Relaxed crystal structures

CaAg2 (Imma), relaxed in r2SCAN:
{"group": "Imma", "cell": {"a": 4.698, "b": 7.239, "c": 8.117}, "sites": [["Ca", "4e", 0, 0.25, 0.5457], ["Ag", "8h", 0, 0.0507, 0.1627]]}

CaPb (Cmcm), relaxed in r2SCAN:
{"group": "Cmcm", "cell": {"a": 4.845, "b": 11.685, "c": 4.492}, "sites": [["Ca", "4c", 0, 0.1301, 0.25], ["Pb", "4c", 0, 0.4094, 0.25]]}

CaAgPb (Pnma), relaxed in r2SCAN:
{"group": "Pnma", "cell": {"a": 7.538, "b": 4.878, "c": 8.439}, "sites": [["Ca", "4c", -0.002, 0.25, 0.7128], ["Ag", "4c", 0.1983, 0.25, 0.0811], ["Pb", "4c", 0.2933, 0.25, 0.4097]]}

CaAgPb (P63/mmc), relaxed in r2SCAN:
{"group": "P6_3/mmc", "cell": {"a": 4.93, "c": 7.274}, "sites": [["Ca", "2a", 0, 0, 0], ["Ag", "2c", "1/3", "2/3", 0.25], ["Pb", "2d", "1/3", "2/3", 0.75]]}

Ca2Ag2Pb (Immm), relaxed in r2SCAN:
{"group": "Immm", "cell": {"a": 8.755, "b": 6.192, "c": 4.745}, "sites": [["Pb", "2a", 0, 0, 0], ["Ca", "4f", 0.2033, 0.5, 0], ["Ag", "4h", 0, 0.2835, 0.5]]}

CaAg2 (P6/mmm), relaxed in r2SCAN:
{"group": "P6/mmm", "cell": {"a": 4.723, "c": 3.621}, "sites": [["Ca", "1a", 0, 0, 0], ["Ag", "2d", "1/3", "2/3", 0.5]]}

Ca2Ag3Pb (P6/mmm), relaxed in r2SCAN:
{"group": "P6/mmm", "cell": {"a": 9.716, "c": 3.623}, "sites": [["Ca", "1a", 0, 0, 0], ["Ca", "3f", 0.5, 0, 0], ["Pb", "2d", "1/3", "2/3", 0.5], ["Ag", "6m", 0.1627, 0.3254, 0.5]]}

Ca2Ag3Pb (P-6m2), relaxed in r2SCAN:
{"group": "P-6m2", "cell": {"a": 4.841, "c": 14.436}, "sites": [["Ca", "1a", 0, 0, 0], ["Ca", "2g", 0, 0, 0.2547], ["Ca", "1b", 0, 0, 0.5], ["Pb", "2h", "1/3", "2/3", 0.1195], ["Ag", "2i", "2/3", "1/3", 0.1434], ["Ag", "2i", "2/3", "1/3", 0.374], ["Ag", "2h", "1/3", "2/3", 0.3809]]}

Ca3Ag4Pb2 (P-6m2), relaxed in r2SCAN:
{"group": "P-6m2", "cell": {"a": 4.869, "c": 10.916}, "sites": [["Ca", "1a", 0, 0, 0], ["Ca", "2g", 0, 0, 0.3371], ["Ag", "1d", "1/3", "2/3", 0.5], ["Ag", "2i", "2/3", "1/3", 0.1844], ["Ag", "1f", "2/3", "1/3", 0.5], ["Pb", "2h", "1/3", "2/3", 0.1585]]}
